Relaxed crystal structures

TlGeO3 (Pm-3m), relaxed in r2SCAN+rVV10:
{"group": "Pm-3m", "cell": {"a": 3.796}, "sites": [["Tl", "1a", 0, 0, 0], ["Ge", "1b", 0.5, 0.5, 0.5], ["O", "3c", 0, 0.5, 0.5]]}

AlGe3O8 (Cmmm), relaxed in r2SCAN+rVV10:
{"group": "Cmmm", "cell": {"a": 6.262, "b": 6.189, "c": 5.725}, "sites": [["Al", "2a", 0, 0, 0], ["Ge", "2d", 0, 0, 0.5], ["Ge", "4l", 0, 0.5, 0.2478], ["O", "4g", 0.3038, 0, 0], ["O", "4h", 0.3046, 0, 0.5], ["O", "8n", 0, 0.1959, 0.25]]}

NaSrGe2O6 (Fm-3m), relaxed in r2SCAN+rVV10:
{"group": "Fm-3m", "cell": {"a": 7.516}, "sites": [["Na", "4a", 0, 0, 0], ["Sr", "4b", 0.5, 0.5, 0.5], ["Ge", "8c", 0.25, 0.25, 0.25], ["O", "24d", 0, 0.25, 0.25]]}

GeCl3 (R-3c), relaxed in r2SCAN+rVV10:
{"group": "R-3c", "cell": {"a": 6.172, "c": 16.96}, "sites": [["Ge", "6b", 0, 0, 0], ["Cl", "18e", 0.646, 0, 0.25]]}

Hg2Ge2O7 (Fd-3m), relaxed in r2SCAN+rVV10:
{"group": "Fd-3m", "origin": 2, "cell": {"a": 9.94}, "sites": [["Hg", "16d", 0.5, 0.5, 0.5], ["Ge", "16c", 0, 0, 0], ["O", "48f", 0.3208, 0.125, 0.125], ["O", "8b", 0.375, 0.375, 0.375]]}

BiGeO4 (I41/a), relaxed in r2SCAN+rVV10:
{"group": "I4_1/a", "origin": 2, "cell": {"a": 5.004, "c": 11.325}, "sites": [["Ge", "4a", 0, 0.25, 0.125], ["Bi", "4b", 0, 0.25, 0.625], ["O", "16f", 0.162, -0.0098, 0.2052]]}

BiGe2O6 (P-31m), relaxed in r2SCAN+rVV10:
{"group": "P-31m", "cell": {"a": 4.985, "c": 4.716}, "sites": [["Bi", "1a", 0, 0, 0], ["Ge", "2d", "1/3", "2/3", 0.5], ["O", "6k", 0.369, 0, 0.2814]]}

BiGeO4 (P2/c), relaxed in r2SCAN+rVV10:
{"group": "P2/c", "cell": {"a": 4.872, "b": 5.595, "c": 5.202, "beta": 95.87}, "sites": [["Bi", "2f", 0.5, 0.7001, 0.25], ["Ge", "2e", 0, 0.1549, 0.25], ["O", "4g", 0.2054, 0.9134, 0.4568], ["O", "4g", 0.2501, 0.3827, 0.3859]]}

InGe2O6 (P-31m), relaxed in r2SCAN+rVV10:
{"group": "P-31m", "cell": {"a": 4.974, "c": 4.455}, "sites": [["In", "1a", 0, 0, 0], ["Ge", "2d", "1/3", "2/3", 0.5], ["O", "6k", 0.3613, 0, 0.2717]]}

Ge2SbO6 (P-31m), relaxed in r2SCAN+rVV10:
{"group": "P-31m", "cell": {"a": 4.932, "c": 4.547}, "sites": [["Sb", "1a", 0, 0, 0], ["Ge", "2d", "1/3", "2/3", 0.5], ["O", "6k", 0.3577, 0, 0.2739]]}

BiGe2O6 (P-31m), no spin, relaxed in r2SCAN+rVV10:
{"group": "P-31m", "cell": {"a": 4.979, "c": 9.437}, "sites": [["Bi", "1a", 0, 0, 0], ["Bi", "1b", 0, 0, 0.5], ["Ge", "4h", "1/3", "2/3", 0.2444], ["O", "6k", 0.3565, 0, 0.1294], ["O", "6k", 0.3773, 0, 0.6519]]}
